Relaxed crystal structures

BaTiSe3 (Cmc21), relaxed in r2SCAN+rVV10:
{"group": "Cmc2_1", "cell": {"a": 7.041, "b": 12.198, "c": 6.011}, "sites": [["Ba", "4a", 0, 0.3374, 0.75], ["Ti", "4a", 0, 0.0235, -0.0121], ["Se", "8b", 0.2523, 0.9135, 0.2408], ["Se", "4a", 0, 0.1679, 0.2671]]}

Pd2Se2S (Cmc21), relaxed in r2SCAN+rVV10:
{"group": "Cmc2_1", "cell": {"a": 6.482, "b": 13.843, "c": 5.75}, "sites": [["Pd", "8b", 0.2547, 0.2482, 0], ["Se", "4a", 0, 0.343, 0.2402], ["Se", "4a", 0, 0.121, 0.9422], ["S", "4a", 0, 0.1325, 0.5465]]}

Tl2TeS2 (Cmc21), relaxed in r2SCAN+rVV10:
{"group": "Cmc2_1", "cell": {"a": 7.373, "b": 10.374, "c": 7.419}, "sites": [["Tl", "4a", 0, 0.0706, 0], ["Tl", "4a", 0, 0.3983, 0.1694], ["S", "8b", 0.2474, 0.341, 0.8092], ["Te", "4a", 0, 0.2736, 0.6111]]}

TlVS3 (Cmc21), relaxed in r2SCAN+rVV10:
{"group": "Cmc2_1", "cell": {"a": 6.782, "b": 11.637, "c": 5.553}, "sites": [["Tl", "4a", 0, 0.3452, 0.758], ["V", "4a", 0, 0.0318, 0.9862], ["S", "8b", 0.2397, 0.0882, 0.7609], ["S", "4a", 0, 0.1537, 0.2923]]}

PbGeS3 (Cmc21), relaxed in r2SCAN+rVV10:
{"group": "Cmc2_1", "cell": {"a": 6.777, "b": 12.907, "c": 5.835}, "sites": [["Pb", "4a", 0, 0.3336, 0.758], ["Ge", "4a", 0, 0.0784, 0.9612], ["S", "8b", 0.2611, 0.1617, 0.8426], ["S", "4a", 0, 0.0869, 0.3471]]}

PbSiTe3 (Cmc21), relaxed in r2SCAN+rVV10:
{"group": "Cmc2_1", "cell": {"a": 7.631, "b": 14.284, "c": 6.561}, "sites": [["Pb", "4a", 0, 0.3274, 0.755], ["Si", "4a", 0, 0.0762, 0.9722], ["Te", "8b", 0.2627, 0.1606, 0.8423], ["Te", "4a", 0, 0.0932, 0.3587]]}

Tl2PtS2 (Cmce), relaxed in r2SCAN+rVV10:
{"group": "Cmce", "cell": {"a": 6.571, "b": 14.1, "c": 5.028}, "sites": [["Tl", "8f", 0, 0.1669, 0.3591], ["Pt", "4a", 0, 0, 0], ["S", "8e", 0.25, 0.4198, 0.25]]}

SnGeSe3 (Cmc21), relaxed in r2SCAN+rVV10:
{"group": "Cmc2_1", "cell": {"a": 7.037, "b": 13.367, "c": 6.142}, "sites": [["Sn", "4a", 0, 0.327, 0.745], ["Ge", "4a", 0, 0.0792, 0.9805], ["Se", "8b", 0.2628, 0.1667, 0.8483], ["Se", "4a", 0, 0.0907, 0.3677]]}

SnGeSe3 (Cmc21), relaxed in r2SCAN:
{"group": "Cmc2_1", "cell": {"a": 7.089, "b": 13.69, "c": 6.21}, "sites": [["Sn", "4a", 0, 0.3221, 0.745], ["Ge", "4a", 0, 0.0798, 0.9752], ["Se", "8b", 0.2601, 0.1679, 0.8488], ["Se", "4a", 0, 0.086, 0.3597]]}

Sb2Se3 (P63mc), relaxed in r2SCAN+rVV10:
{"group": "P6_3mc", "cell": {"a": 7.305, "c": 7.722}, "sites": [["Sb", "2a", 0, 0, 0], ["Sb", "2b", "1/3", "2/3", 0.0235], ["Se", "6c", 0.1714, 0.8286, 0.8144]]}

Ge2Se3 (Cmc21), relaxed in r2SCAN+rVV10:
{"group": "Cmc2_1", "cell": {"a": 6.926, "b": 13.564, "c": 6.181}, "sites": [["Ge", "4a", 0, 0.3034, 0.715], ["Ge", "4a", 0, 0.0789, 0.9388], ["Se", "8b", 0.2581, 0.1728, 0.808], ["Se", "4a", 0, 0.0873, 0.3228]]}

Ge2Se3 (P21), relaxed in r2SCAN+rVV10:
{"group": "P2_1", "cell": {"a": 7.034, "b": 6.368, "c": 7.644, "beta": 119.89}, "sites": [["Ge", "2a", 0.4105, 0.715, 0.6334], ["Ge", "2a", 0.1049, 0.8483, 0.1559], ["Se", "2a", 0.4965, 0.8158, 0.3512], ["Se", "2a", 1.0097, 0.6783, 0.3693], ["Se", "2a", 0.0181, 0.2082, 0.1702]]}
